Relaxed point defects in Sc7Ir8K15O30 (C2/m)

Each is one defect in a periodic cell, named by the atoms that it adds and removes. Nearby atoms may have rearranged, and its site needn't be the most stable one. Unless it was free, the lattice is the bulk crystal's, which may come from another functional.

O in place of one Ir atom (Ir23K45O91Sc21, charge -3, atomic moments summing to 1.9 μB), loosely relaxed in r2SCAN:
180
Lattice="0 -9.7464 0 11.6822 -4.8732 0.0257 -4.1775 0 20.9236" pbc="T T T"
O 6.812 -11.371 0.395
O 6.812 -8.121 0.395
O 6.81 -4.874 0.389
K 3.106 -8.122 0.696
K 3.108 -4.872 0.698
K 3.108 -1.626 0.695
O 10.697 -12.997 1.048
O 10.695 -9.746 1.048
O 10.697 -6.496 1.048
Ir 5.975 -9.746 1.404
Ir 5.976 -6.498 1.402
Ir 5.977 -3.249 1.401
O 1.249 -9.747 1.769
O 1.247 -6.498 1.77
O 1.247 -3.248 1.77
K 8.836 -11.374 2.116
K 8.837 -8.119 2.116
K 8.835 -4.873 2.117
O 5.136 -11.373 2.403
O 5.136 -8.121 2.403
O 5.144 -4.873 2.409
Sc 0.246 -8.125 2.769
Sc 0.247 -4.873 2.765
Sc 0.247 -1.622 2.77
O 7.038 -9.746 3.194
O 7.047 -6.502 3.192
O 7.047 -3.244 3.193
K 3.345 -9.746 3.503
K 3.351 -6.499 3.491
K 3.353 -3.246 3.49
O -0.747 -9.746 3.788
O -0.751 -6.504 3.787
O -0.75 -3.243 3.788
Ir 6.203 -11.373 4.211
Ir 6.203 -8.119 4.21
Ir 6.214 -4.873 4.213
O 1.484 -8.121 4.534
O 1.475 -4.872 4.516
O 1.485 -1.624 4.534
K 9.054 -13.006 4.936
K 9.064 -9.746 4.892
K 9.054 -6.485 4.935
O 5.352 -9.746 5.204
O 5.369 -6.485 5.205
O 5.369 -3.261 5.206
Sc 0.492 -6.503 5.539
Sc 0.493 -3.242 5.54
Sc 0.477 -9.745 5.561
O 7.284 -11.349 5.983
O 7.284 -8.144 5.982
O 7.277 -4.873 6.003
K 3.556 -4.873 6.245
K 3.598 -11.389 6.327
K 3.597 -8.104 6.326
O -0.514 -8.129 6.542
O -0.492 -4.873 6.518
O -0.514 -1.616 6.542
Ir 6.444 -12.991 7.041
Ir 6.441 -9.746 7.001
Ir 6.444 -6.501 7.041
O 1.708 -9.746 7.311
O 1.704 -6.499 7.305
O 1.704 -3.248 7.306
K 9.339 -11.345 7.625
K 9.34 -8.147 7.624
K 9.122 -4.873 7.835
O 5.53 -4.873 7.863
O 5.582 -11.348 8.023
O 5.581 -8.144 8.023
Sc 0.687 -8.12 8.314
Sc 0.706 -4.874 8.294
Sc 0.686 -1.626 8.314
O 7.556 -12.77 8.748
O 7.606 -9.745 8.707
O 7.556 -6.722 8.748
K 3.765 -9.748 9.149
K 3.926 -6.366 9.17
K 3.925 -3.378 9.169
O -0.302 -9.746 9.264
O -0.31 -6.498 9.253
O -0.31 -3.249 9.253
Ir 6.696 -11.314 9.808
Ir 6.695 -8.177 9.809
O 1.816 -8.113 10.097
O 1.78 -4.873 10.087
O 1.816 -1.635 10.097
K 9.584 -9.746 10.448
K 9.524 -13.022 10.467
K 9.523 -6.471 10.466
O 5.741 -9.746 10.797
O 5.513 -12.336 10.884
O 5.512 -7.156 10.885
Ir 0.842 -6.502 11.047
Ir 0.842 -3.246 11.047
Ir 0.862 -9.747 11.052
O 5.757 -4.873 11.307
O 7.823 -11.354 11.596
O 7.823 -8.137 11.596
O 8.157 -4.873 11.942
K 3.645 -11.29 11.971
K 3.645 -8.205 11.971
K 3.521 -4.873 11.965
O -0.001 -8.131 12.064
O -0.022 -4.874 12.065
O -0.001 -1.617 12.064
Sc 6.725 -13.201 12.348
Sc 6.724 -6.291 12.349
Sc 6.81 -9.745 12.62
O 1.849 -9.747 12.907
O 1.844 -6.514 12.89
O 1.844 -3.234 12.89
K -1.834 -6.555 13.183
K -1.834 -3.194 13.182
K -1.694 -9.748 13.397
O 5.788 -11.321 13.672
O 5.788 -8.17 13.673
O 5.79 -4.873 13.836
Ir 1.038 -8.124 13.898
Ir 1.024 -4.874 13.886
Ir 1.038 -1.624 13.898
O 8.06 -9.747 14.368
O 8.081 -12.973 14.494
O 8.081 -6.523 14.494
K 3.972 -6.504 14.636
K 3.973 -3.241 14.636
K 3.954 -9.746 14.692
O 0.22 -6.498 14.923
O 0.22 -3.25 14.923
O 0.266 -9.747 14.969
Sc 7.033 -11.408 15.31
Sc 7.034 -8.087 15.311
Sc 7.094 -4.875 15.331
O 2.128 -11.381 15.692
O 2.129 -8.113 15.693
O 2.113 -4.874 15.68
K -1.58 -4.873 15.994
K -1.554 -8.113 16.058
K -1.555 -1.634 16.057
O 6.046 -9.747 16.44
O 6.043 -12.976 16.458
O 6.043 -6.518 16.458
Ir 1.333 -9.747 16.719
Ir 1.304 -6.496 16.706
Ir 1.304 -3.251 16.706
O -3.38 -9.747 17.202
O -3.391 -6.49 17.169
O -3.39 -3.257 17.169
K 4.193 -11.371 17.431
K 4.194 -8.122 17.433
K 4.199 -4.873 17.398
O 0.501 -11.367 17.737
O 0.501 -8.127 17.738
O 0.48 -4.874 17.729
Sc 7.28 -12.992 18.129
Sc 7.277 -9.747 18.11
Sc 7.281 -6.501 18.13
O 2.401 -9.746 18.525
O 2.386 -6.494 18.503
O 2.387 -3.253 18.502
K -1.306 -9.747 18.832
K -1.314 -6.494 18.819
K -1.313 -3.252 18.819
O 6.283 -11.371 19.208
O 6.283 -8.122 19.208
O 6.28 -4.873 19.206
Ir 1.566 -11.373 19.524
Ir 1.566 -8.12 19.524
Ir 1.558 -4.873 19.517
O -3.159 -8.12 19.933
O -3.159 -4.873 19.934
O -3.158 -1.627 19.933
K 4.43 -12.997 20.225
K 4.437 -9.746 20.237
K 4.43 -6.496 20.226
O 0.734 -9.747 20.533
O 0.727 -6.496 20.531
O 0.728 -3.25 20.531
Sc -4.166 -9.747 20.899
Sc -4.164 -6.496 20.897
Sc -4.163 -3.25 20.897

O in place of one Ir atom (Ir23K45O91Sc21, charge -2, atomic moments summing to 1 μB), loosely relaxed in r2SCAN:
180
Lattice="0 -9.7464 0 11.6822 -4.8732 0.0257 -4.1775 0 20.9236" pbc="T T T"
O 6.8 -11.371 0.4
O 6.799 -8.121 0.4
O 6.799 -4.873 0.396
K 3.104 -8.122 0.698
K 3.104 -4.872 0.699
K 3.105 -1.625 0.697
O 10.691 -12.997 1.038
O 10.689 -9.746 1.035
O 10.691 -6.496 1.038
Ir 5.969 -9.746 1.414
Ir 5.969 -6.497 1.414
Ir 5.97 -3.249 1.413
O 1.24 -9.746 1.765
O 1.237 -6.498 1.764
O 1.237 -3.247 1.765
K 8.827 -11.373 2.114
K 8.828 -8.119 2.113
K 8.827 -4.872 2.116
O 5.135 -11.371 2.421
O 5.135 -8.121 2.421
O 5.138 -4.873 2.423
Sc 0.235 -8.125 2.765
Sc 0.234 -4.873 2.76
Sc 0.237 -1.621 2.766
O 7.026 -9.746 3.211
O 7.038 -6.5 3.206
O 7.038 -3.246 3.206
K 3.334 -9.745 3.506
K 3.338 -6.502 3.489
K 3.339 -3.244 3.489
O 10.918 -11.376 3.806
O 10.919 -8.117 3.806
O 10.921 -4.873 3.809
Ir 6.197 -11.375 4.229
Ir 6.196 -8.116 4.228
Ir 6.204 -4.873 4.224
O 1.467 -8.122 4.531
O 1.455 -4.872 4.509
O 1.467 -1.623 4.532
K 9.049 -13 4.937
K 9.05 -9.744 4.899
K 9.049 -6.492 4.936
O 5.352 -9.746 5.224
O 5.362 -6.483 5.226
O 5.363 -3.263 5.226
Sc 0.473 -6.503 5.536
Sc 0.473 -3.242 5.536
Sc 0.461 -9.745 5.556
O 7.262 -11.352 6.024
O 7.261 -8.14 6.025
O 7.27 -4.873 6.018
K 3.505 -4.871 6.216
K 3.576 -11.386 6.32
K 3.576 -8.107 6.319
O -0.534 -8.124 6.545
O -0.506 -4.873 6.522
O -0.534 -1.621 6.544
Ir 6.413 -9.746 7.037
Ir 6.424 -12.997 7.06
Ir 6.423 -6.496 7.06
O 1.691 -9.747 7.304
O 1.693 -6.499 7.3
O 1.692 -3.248 7.302
K 9.326 -11.319 7.656
K 9.326 -8.173 7.656
O 5.495 -4.873 7.8
K 9.133 -4.873 7.825
O 5.557 -11.362 8.05
O 5.556 -8.131 8.05
Sc 0.678 -8.118 8.309
Sc 0.703 -4.874 8.298
Sc 0.676 -1.628 8.308
O 7.534 -12.771 8.743
O 7.533 -6.721 8.743
O 7.515 -9.746 8.791
K 3.743 -9.748 9.13
K 3.899 -6.379 9.164
K 3.899 -3.367 9.164
O -0.306 -9.746 9.267
O -0.313 -6.495 9.261
O -0.313 -3.253 9.261
Ir 6.654 -11.351 9.856
Ir 6.652 -8.142 9.856
O 1.825 -8.114 10.085
O 1.803 -4.874 10.087
O 1.825 -1.634 10.084
K 9.534 -13.023 10.458
K 9.582 -9.746 10.461
K 9.533 -6.469 10.457
O 5.563 -12.555 10.95
O 5.694 -9.747 10.851
O 5.78 -4.871 10.926
Ir 0.876 -9.747 11.043
O 5.562 -6.937 10.951
Ir 0.863 -6.501 11.042
Ir 0.863 -3.247 11.041
O 7.827 -11.366 11.621
O 7.826 -8.125 11.621
K 3.686 -11.297 11.928
K 3.686 -8.197 11.928
K 3.613 -4.876 11.957
O 8.132 -4.872 11.954
O 0.02 -8.128 12.06
O 0.004 -4.874 12.061
O 0.02 -1.619 12.059
Sc 6.821 -13.155 12.443
Sc 6.821 -6.333 12.441
Sc 6.812 -9.745 12.645
O 1.885 -9.747 12.889
O 1.883 -6.509 12.875
O 1.883 -3.239 12.875
K -1.796 -6.539 13.19
K -1.795 -3.208 13.189
K -1.653 -9.746 13.372
O 5.811 -11.33 13.675
O 5.808 -8.166 13.677
O 5.82 -4.873 13.709
Ir 1.068 -8.122 13.885
Ir 1.055 -4.874 13.876
Ir 1.068 -1.626 13.885
O 8.06 -12.981 14.447
O 8.072 -9.747 14.377
O 8.059 -6.514 14.444
K 3.974 -6.504 14.632
K 3.976 -3.243 14.634
K 3.955 -9.747 14.685
O 0.246 -6.498 14.914
O 0.246 -3.25 14.914
O 0.293 -9.747 14.955
Sc 7.043 -11.398 15.334
Sc 7.042 -8.097 15.334
Sc 7.083 -4.876 15.34
O 2.143 -11.38 15.693
O 2.143 -8.114 15.694
O 2.13 -4.874 15.683
K -1.542 -8.113 16.04
K -1.555 -4.873 16.002
K -1.543 -1.635 16.038
O 6.049 -12.992 16.433
O 6.055 -9.748 16.438
O 6.049 -6.503 16.434
Ir 1.342 -9.747 16.722
Ir 1.316 -6.497 16.708
Ir 1.316 -3.251 16.708
O -3.384 -9.747 17.164
O -3.389 -6.497 17.158
O -3.388 -3.251 17.158
K 4.194 -11.373 17.435
K 4.194 -8.12 17.437
K 4.193 -4.874 17.417
O 0.501 -11.368 17.731
O 0.501 -8.126 17.732
O 0.486 -4.874 17.727
Sc 7.283 -12.995 18.136
Sc 7.283 -9.746 18.123
Sc 7.284 -6.499 18.136
O 2.402 -9.747 18.528
O 2.387 -6.496 18.508
O 2.387 -3.251 18.508
K -1.303 -9.747 18.825
K -1.307 -6.496 18.822
K -1.306 -3.251 18.82
O 6.285 -11.374 19.195
O 6.286 -8.119 19.195
O 6.283 -4.873 19.193
Ir 1.561 -11.372 19.522
Ir 1.561 -8.122 19.522
Ir 1.555 -4.873 19.518
O -3.163 -8.123 19.923
O -3.162 -4.873 19.928
O -3.162 -1.624 19.922
K 4.423 -12.996 20.231
K 4.43 -9.746 20.238
K 4.424 -6.496 20.231
O 0.731 -9.747 20.538
O 0.728 -6.497 20.538
O 0.728 -3.25 20.537
Sc -4.168 -6.497 20.898
Sc -4.167 -3.249 20.898
Sc -4.17 0 20.901

O in place of one Ir atom (Ir23K45O91Sc21, charge -4, atomic moments summing to 1 μB), loosely relaxed in r2SCAN:
180
Lattice="0 -9.7464 0 11.6822 -4.8732 0.0257 -4.1775 0 20.9236" pbc="T T T"
O 6.819 -11.371 0.384
O 6.819 -8.121 0.384
O 6.818 -4.873 0.378
K 3.107 -8.121 0.694
K 3.112 -4.872 0.702
K 3.108 -1.627 0.694
O 10.699 -12.996 1.051
O 10.699 -9.746 1.054
O 10.7 -6.496 1.052
Ir 5.979 -9.746 1.39
Ir 5.984 -6.497 1.395
Ir 5.984 -3.249 1.393
O 1.257 -9.747 1.764
O 1.257 -6.497 1.768
O 1.257 -3.249 1.768
K 8.845 -11.373 2.115
K 8.846 -8.119 2.115
K 8.845 -4.872 2.112
O 5.135 -11.372 2.383
O 5.134 -8.12 2.383
O 5.151 -4.873 2.397
Sc 0.256 -8.125 2.771
Sc 0.258 -4.873 2.768
Sc 0.257 -1.622 2.772
O 7.043 -9.746 3.175
O 7.06 -6.499 3.179
O 7.059 -3.246 3.178
K 3.35 -9.746 3.492
K 3.365 -6.498 3.493
K 3.366 -3.247 3.494
O -0.735 -9.746 3.78
O -0.738 -6.504 3.78
O -0.738 -3.242 3.781
Ir 6.206 -11.376 4.192
Ir 6.206 -8.116 4.191
Ir 6.223 -4.873 4.206
O 1.501 -8.12 4.52
O 1.495 -4.872 4.508
O 1.501 -1.624 4.52
K 9.066 -13.015 4.935
K 9.075 -9.747 4.888
K 9.066 -6.475 4.936
O 5.345 -9.746 5.173
O 5.378 -6.486 5.192
O 5.378 -3.261 5.193
Sc 0.513 -6.504 5.538
Sc 0.513 -3.241 5.539
Sc 0.494 -9.745 5.561
O 7.298 -11.357 5.944
O 7.298 -8.136 5.944
O 7.28 -4.873 5.995
K 3.62 -11.388 6.335
K 3.621 -8.104 6.335
K 3.595 -4.873 6.274
O -0.49 -8.133 6.524
O -0.47 -4.873 6.501
O -0.49 -1.612 6.524
Ir 6.459 -12.978 7.04
Ir 6.469 -9.746 6.958
Ir 6.459 -6.515 7.041
O 1.717 -9.745 7.308
O 1.715 -6.5 7.296
O 1.714 -3.245 7.298
K 9.358 -11.375 7.595
K 9.358 -8.117 7.596
O 5.574 -4.873 7.89
K 9.066 -4.873 7.881
O 5.612 -11.317 8.009
O 5.611 -8.176 8.009
Sc 0.689 -8.121 8.311
Sc 0.716 -4.874 8.284
Sc 0.689 -1.622 8.311
O 7.703 -9.746 8.596
O 7.57 -12.734 8.759
O 7.57 -6.758 8.76
K 3.776 -9.748 9.149
O -0.303 -6.5 9.24
K 3.995 -6.358 9.193
K 3.995 -3.39 9.194
O -0.302 -3.246 9.239
O -0.308 -9.745 9.256
Ir 6.703 -11.219 9.811
Ir 6.702 -8.273 9.811
O 1.801 -8.115 10.101
O 1.757 -4.874 10.085
O 1.801 -1.633 10.102
K 9.579 -9.744 10.414
K 9.495 -13.003 10.469
K 9.496 -6.488 10.469
O 5.533 -12.297 10.873
O 5.649 -9.747 10.866
O 5.531 -7.196 10.873
Ir 0.844 -9.747 11.049
Ir 0.823 -6.505 11.043
Ir 0.822 -3.243 11.042
O 5.652 -4.873 11.403
O 7.83 -11.308 11.606
O 7.83 -8.183 11.606
O 8.112 -4.872 11.917
K 3.639 -11.306 11.97
K 3.639 -8.192 11.97
K 3.433 -4.876 11.972
O -0.022 -8.132 12.065
O -0.043 -4.874 12.064
O -0.021 -1.616 12.065
Sc 6.669 -13.192 12.308
Sc 6.669 -6.301 12.307
Sc 6.791 -9.746 12.597
O 1.829 -9.747 12.908
O 1.808 -6.518 12.899
O 1.808 -3.231 12.899
K -1.86 -6.55 13.187
K -1.86 -3.199 13.187
K -1.726 -9.749 13.38
O 5.776 -11.333 13.706
O 5.775 -8.16 13.707
Ir 1.011 -8.125 13.899
Ir 0.993 -4.875 13.89
O 5.785 -4.874 13.893
Ir 1.012 -1.623 13.899
O 8.049 -9.747 14.399
O 8.1 -12.969 14.538
O 8.1 -6.527 14.537
K 3.967 -6.503 14.634
K 3.968 -3.244 14.634
K 3.947 -9.746 14.684
O 0.197 -6.5 14.932
O 0.197 -3.248 14.932
O 0.244 -9.747 14.972
Sc 7.029 -11.406 15.311
Sc 7.029 -8.088 15.311
Sc 7.102 -4.876 15.337
O 2.113 -11.379 15.691
O 2.113 -8.114 15.691
O 2.097 -4.874 15.677
K -1.596 -4.874 16.003
K -1.557 -8.116 16.076
K -1.558 -1.632 16.075
O 6.041 -12.972 16.488
O 6.038 -9.747 16.467
O 6.041 -6.523 16.488
Ir 1.322 -9.747 16.719
Ir 1.294 -6.495 16.703
Ir 1.294 -3.252 16.704
O -3.376 -9.747 17.235
O -3.387 -6.488 17.202
O -3.386 -3.259 17.201
K 4.193 -11.37 17.426
K 4.193 -8.123 17.428
K 4.202 -4.873 17.389
O 0.494 -11.369 17.74
O 0.495 -8.125 17.74
O 0.472 -4.874 17.73
Sc 7.28 -12.992 18.137
Sc 7.275 -9.747 18.118
Sc 7.281 -6.502 18.136
O 2.404 -9.746 18.517
O 2.388 -6.494 18.496
O 2.388 -3.253 18.496
K -1.31 -9.747 18.84
K -1.317 -6.494 18.829
K -1.316 -3.253 18.828
O 6.28 -11.371 19.226
O 6.281 -8.122 19.226
O 6.277 -4.874 19.223
Ir 1.568 -11.372 19.516
Ir 1.568 -8.121 19.516
Ir 1.559 -4.873 19.509
O -3.154 -8.119 19.948
O -3.153 -4.873 19.949
O -3.153 -1.627 19.947
K 4.434 -12.996 20.222
K 4.441 -9.746 20.236
K 4.434 -6.496 20.223
O 0.732 -9.747 20.523
O 0.731 -6.497 20.525
O 0.73 -3.25 20.525
Sc -4.164 -9.746 20.904
Sc -4.161 -6.496 20.903
Sc -4.16 -3.25 20.903

K in place of one O atom (Ir24K46O89Sc21, charge +1), loosely relaxed in r2SCAN:
180
Lattice="0 -9.7464 0 11.6822 -4.8732 0.0257 -4.1775 0 20.9236" pbc="T T T"
Sc 0.025 -6.508 0.024
Sc 11.667 -4.873 0.041
Sc 0.026 -3.239 0.024
K 8.622 -9.749 0.114
O 6.747 -11.359 0.409
O 6.748 -8.135 0.409
O 6.782 -4.874 0.397
K 3.097 -8.117 0.707
K 3.106 -4.873 0.708
K 3.098 -1.63 0.707
O 10.675 -12.984 1.039
O 10.675 -6.509 1.039
O 10.79 -9.747 1.112
Ir 5.905 -9.747 1.431
Ir 5.943 -6.5 1.412
Ir 5.942 -3.248 1.412
O 1.212 -9.746 1.768
O 1.244 -6.517 1.783
O 1.244 -3.229 1.783
K 8.795 -4.874 2.117
K 8.822 -11.496 2.297
K 8.822 -7.998 2.296
O 5.103 -11.382 2.442
O 5.104 -8.112 2.442
O 5.121 -4.874 2.427
Sc 0.229 -8.126 2.796
Sc 0.258 -4.873 2.815
Sc 0.23 -1.62 2.796
O 6.995 -9.747 3.209
O 6.978 -6.485 3.234
O 6.978 -3.263 3.234
K 3.311 -9.746 3.515
K 3.32 -6.496 3.523
K 3.32 -3.252 3.524
O 10.913 -11.372 3.833
O 10.913 -8.121 3.832
O 10.886 -4.873 3.814
Ir 6.165 -11.373 4.248
Ir 6.165 -8.12 4.248
Ir 6.151 -4.874 4.252
O 1.433 -8.129 4.554
O 1.452 -4.873 4.576
O 1.432 -1.618 4.554
K 9.009 -13.017 4.977
K 9.014 -9.746 4.955
K 9.009 -6.478 4.977
O 5.343 -9.747 5.259
O 5.335 -6.505 5.268
O 5.336 -3.243 5.268
Sc 0.428 -9.746 5.557
Sc 0.436 -6.5 5.563
Sc 0.435 -3.248 5.562
O 7.207 -11.371 6.059
O 7.207 -8.122 6.059
O 7.196 -4.874 6.063
K 3.536 -11.367 6.304
K 3.537 -8.128 6.305
K 3.541 -4.873 6.315
O -0.582 -8.124 6.564
O -0.58 -4.874 6.561
O -0.582 -1.624 6.564
Ir 6.377 -12.994 7.09
Ir 6.38 -9.747 7.087
Ir 6.377 -6.499 7.09
O 1.651 -9.747 7.31
O 1.655 -6.501 7.316
O 1.655 -3.247 7.316
K 9.212 -11.369 7.742
K 9.212 -8.124 7.742
K 9.21 -4.873 7.753
O 5.541 -11.369 8.104
O 5.541 -8.124 8.104
O 5.539 -4.873 8.107
Sc 0.636 -8.123 8.298
Sc 0.635 -4.873 8.296
Sc 0.635 -1.626 8.298
O 7.437 -12.995 8.899
O 7.438 -9.746 8.897
O 7.437 -6.499 8.899
K 3.703 -9.747 9.091
K 3.705 -6.503 9.09
K 3.706 -3.244 9.089
O -0.346 -9.748 9.279
O -0.35 -6.498 9.272
O -0.351 -3.249 9.273
Ir 6.594 -11.369 9.916
Ir 6.593 -8.124 9.916
Ir 6.595 -4.873 9.917
O 1.813 -8.122 10.067
O 1.807 -4.874 10.063
O 1.813 -1.626 10.067
K 9.583 -12.992 10.483
K 9.578 -9.746 10.48
K 9.582 -6.502 10.483
O 5.655 -12.992 10.878
O 5.653 -9.747 10.877
O 5.654 -6.5 10.877
Ir 0.877 -9.748 11.025
Ir 0.87 -6.499 11.019
Ir 0.87 -3.249 11.02
O 7.817 -11.362 11.67
O 7.817 -8.13 11.67
O 7.829 -4.873 11.664
K 3.76 -11.36 11.817
K 3.76 -8.135 11.817
K 3.76 -4.873 11.773
O 0.034 -8.124 12.045
O 0.032 -4.874 12.046
O 0.034 -1.624 12.045
Sc 6.854 -12.994 12.634
Sc 6.831 -9.746 12.643
Sc 6.852 -6.499 12.633
O 1.931 -9.747 12.842
O 1.922 -6.5 12.827
O 1.921 -3.248 12.828
K -1.725 -9.747 13.196
K -1.733 -6.492 13.194
K -1.733 -3.255 13.194
O 5.853 -4.873 13.623
O 5.821 -11.375 13.654
O 5.821 -8.117 13.654
Ir 1.091 -4.874 13.848
Ir 1.086 -8.128 13.856
Ir 1.087 -1.62 13.856
O 8.09 -12.974 14.368
O 8.054 -9.746 14.395
O 8.089 -6.518 14.367
K 3.922 -6.439 14.476
K 3.923 -3.31 14.477
K 3.922 -9.746 14.622
O 0.29 -9.747 14.888
O 0.259 -6.495 14.877
O 0.26 -3.253 14.878
Sc 7.077 -11.372 15.386
Sc 7.077 -8.121 15.385
Sc 7.111 -4.873 15.378
O 2.113 -11.379 15.671
O 2.113 -8.115 15.671
O 2.137 -4.874 15.687
K -1.516 -8.124 16.007
K -1.527 -4.874 16.009
K -1.516 -1.623 16.007
O 6.137 -13.047 16.372
O 6.017 -9.746 16.43
O 6.137 -6.446 16.372
Ir 1.292 -6.497 16.692
Ir 1.293 -3.251 16.693
Ir 1.351 -9.748 16.792
K 4.142 -11.815 17.035
K 4.14 -7.679 17.032
O -3.396 -6.492 17.14
O -3.396 -3.254 17.139
O -3.365 -9.747 17.15
K 4.198 -4.873 17.486
O 0.493 -11.351 17.721
O 0.493 -8.144 17.721
O 0.481 -4.874 17.723
Sc 7.302 -13.003 18.178
Sc 7.339 -9.746 18.177
Sc 7.302 -6.492 18.178
K 4.317 -9.747 18.511
O 2.364 -6.52 18.488
O 2.365 -3.228 18.488
K -1.327 -9.747 18.836
K -1.293 -6.506 18.831
K -1.294 -3.242 18.83
O 6.263 -11.361 19.191
O 6.262 -8.132 19.192
O 6.281 -4.873 19.173
Ir 1.56 -11.271 19.464
Ir 1.56 -8.223 19.464
Ir 1.556 -4.874 19.512
O -3.181 -8.122 19.919
O -3.167 -4.873 19.915
O -3.181 -1.625 19.919
K 4.386 -12.972 20.243
K 4.387 -6.522 20.243
O 0.702 -9.747 20.521
O 0.752 -6.502 20.521
O 0.752 -3.246 20.52

K in place of one O atom (Ir24K46O89Sc21, charge +3), loosely relaxed in r2SCAN:
180
Lattice="0 -9.7464 0 11.6822 -4.8732 0.0257 -4.1775 0 20.9236" pbc="T T T"
Sc 0.014 -9.745 0.011
Sc 11.421 -11.617 0.214
Sc 11.419 -7.875 0.216
O 6.768 -11.375 0.414
O 6.768 -8.117 0.414
O 6.747 -4.873 0.407
K 3.093 -8.141 0.745
K 3.092 -1.607 0.745
O 10.726 -9.747 0.922
K 3.29 -4.875 0.926
O 10.557 -13.094 1.089
O 10.556 -6.397 1.089
Ir 5.943 -9.746 1.438
Ir 5.944 -6.503 1.444
Ir 5.944 -3.242 1.444
O 1.179 -6.489 1.659
O 1.178 -3.26 1.658
O 1.185 -9.747 1.776
K 8.733 -11.355 2.188
K 8.733 -8.137 2.188
K 8.735 -4.872 2.194
O 5.118 -11.368 2.451
O 5.118 -8.124 2.451
O 5.151 -4.873 2.488
Sc 0.23 -4.874 2.793
Sc 0.224 -8.158 2.886
Sc 0.223 -1.587 2.886
O 6.981 -9.746 3.248
O 6.991 -6.506 3.246
O 6.991 -3.24 3.246
K 3.34 -9.747 3.545
K 3.335 -6.519 3.567
K 3.335 -3.228 3.566
O 10.911 -11.369 3.772
O 10.911 -8.125 3.772
O 10.907 -4.873 3.837
Ir 6.164 -11.369 4.272
Ir 6.165 -8.123 4.272
Ir 6.186 -4.873 4.281
O 1.439 -8.122 4.536
O 1.438 -4.874 4.5
O 1.438 -1.625 4.536
K 9.011 -12.993 4.963
K 9.012 -9.745 4.958
K 9.01 -6.499 4.963
O 5.346 -9.746 5.287
O 5.355 -6.494 5.287
O 5.356 -3.252 5.287
Sc 0.444 -9.746 5.619
Sc 0.44 -6.489 5.578
Sc 0.44 -3.26 5.578
O 7.216 -11.369 6.07
O 7.215 -8.123 6.07
O 7.225 -4.873 6.081
K 3.562 -11.37 6.339
K 3.562 -8.122 6.339
K 3.564 -4.873 6.333
O -0.558 -4.874 6.539
O -0.556 -1.63 6.549
O -0.556 -8.118 6.55
Ir 6.4 -12.994 7.106
Ir 6.396 -9.746 7.104
Ir 6.4 -6.498 7.106
O 1.669 -9.746 7.307
O 1.664 -6.492 7.29
O 1.664 -3.254 7.29
K 9.227 -11.369 7.745
K 9.227 -8.123 7.745
K 9.229 -4.873 7.748
O 5.564 -11.37 8.121
O 5.564 -8.122 8.121
O 5.567 -4.873 8.121
Sc 0.659 -8.116 8.319
Sc 0.661 -4.873 8.311
Sc 0.657 -1.631 8.318
O 7.467 -12.993 8.907
O 7.464 -9.746 8.906
O 7.466 -6.499 8.907
K 3.728 -9.747 9.105
K 3.729 -6.496 9.101
K 3.73 -3.25 9.101
O -0.323 -9.747 9.263
O -0.322 -6.495 9.267
O -0.323 -3.252 9.267
Ir 6.623 -11.371 9.919
Ir 6.622 -8.122 9.919
Ir 6.625 -4.873 9.916
O 1.843 -8.121 10.062
O 1.843 -4.873 10.06
O 1.843 -1.626 10.061
K -2.068 -8.12 10.447
K -2.07 -4.874 10.447
K -2.069 -1.625 10.446
O 5.676 -12.997 10.872
O 5.672 -9.747 10.872
O 5.675 -6.495 10.872
Ir 0.902 -9.747 11.014
Ir 0.905 -6.497 11.017
Ir 0.905 -3.25 11.017
O 7.861 -11.372 11.671
O 7.861 -8.122 11.671
O 7.869 -4.873 11.667
K 3.787 -11.374 11.818
K 3.788 -8.12 11.82
K 3.788 -4.874 11.825
O 0.064 -8.122 12.037
O 0.067 -4.874 12.039
O 0.065 -1.626 12.037
Sc 6.871 -13.008 12.589
Sc 6.872 -9.749 12.587
Sc 6.871 -6.485 12.587
O 1.957 -9.747 12.817
O 1.962 -6.497 12.825
O 1.962 -3.251 12.824
K -1.689 -9.749 13.18
K -1.692 -6.493 13.178
K -1.692 -3.253 13.178
O 5.865 -11.391 13.62
O 5.866 -8.103 13.62
O 5.881 -4.874 13.649
Ir 1.131 -8.121 13.835
Ir 1.129 -4.874 13.839
Ir 1.132 -1.627 13.835
O 8.093 -12.996 14.396
O 8.064 -9.748 14.39
O 8.092 -6.501 14.396
K 3.941 -9.746 14.558
K 3.967 -6.489 14.6
K 3.968 -3.259 14.601
O 0.324 -9.747 14.878
O 0.306 -6.499 14.871
O 0.307 -3.249 14.872
Sc 7.078 -11.414 15.28
Sc 7.076 -8.083 15.279
Sc 7.085 -4.876 15.376
O 2.186 -11.388 15.654
O 2.185 -8.105 15.654
O 2.163 -4.873 15.674
K -1.482 -8.135 15.955
K -1.52 -4.874 15.959
K -1.482 -1.614 15.955
O 5.937 -9.748 16.277
O 6.114 -12.985 16.424
O 6.114 -6.513 16.424
Ir 1.389 -9.746 16.665
Ir 1.343 -6.497 16.674
Ir 1.344 -3.25 16.674
O -3.357 -9.748 17.18
O -3.404 -6.411 17.204
O -3.401 -3.338 17.21
K 4.132 -11.414 17.411
K 4.132 -8.079 17.41
K 4.197 -4.874 17.41
O 0.555 -11.332 17.682
O 0.554 -8.161 17.681
O 0.479 -4.873 17.697
Sc 7.006 -9.746 17.862
Sc 7.308 -12.989 18.155
Sc 7.308 -6.507 18.156
O 2.413 -9.746 18.514
O 2.363 -6.481 18.51
O 2.364 -3.266 18.51
K -1.111 -6.686 18.675
K -1.109 -3.056 18.675
K -1.283 -9.746 18.846
O 6.374 -11.281 19.223
O 6.372 -8.211 19.224
O 6.321 -4.873 19.19
Ir 1.562 -11.365 19.522
Ir 1.561 -8.128 19.522
Ir 1.515 -4.873 19.524
K -2.888 -4.866 19.882
O -3.208 -8.054 19.987
O -3.21 -1.693 19.989
K 4.34 -13.022 20.222
K 4.339 -6.471 20.221
K 4.38 -9.747 20.251
O 0.732 -9.747 20.538
O 0.694 -6.511 20.547
O 0.694 -3.236 20.547
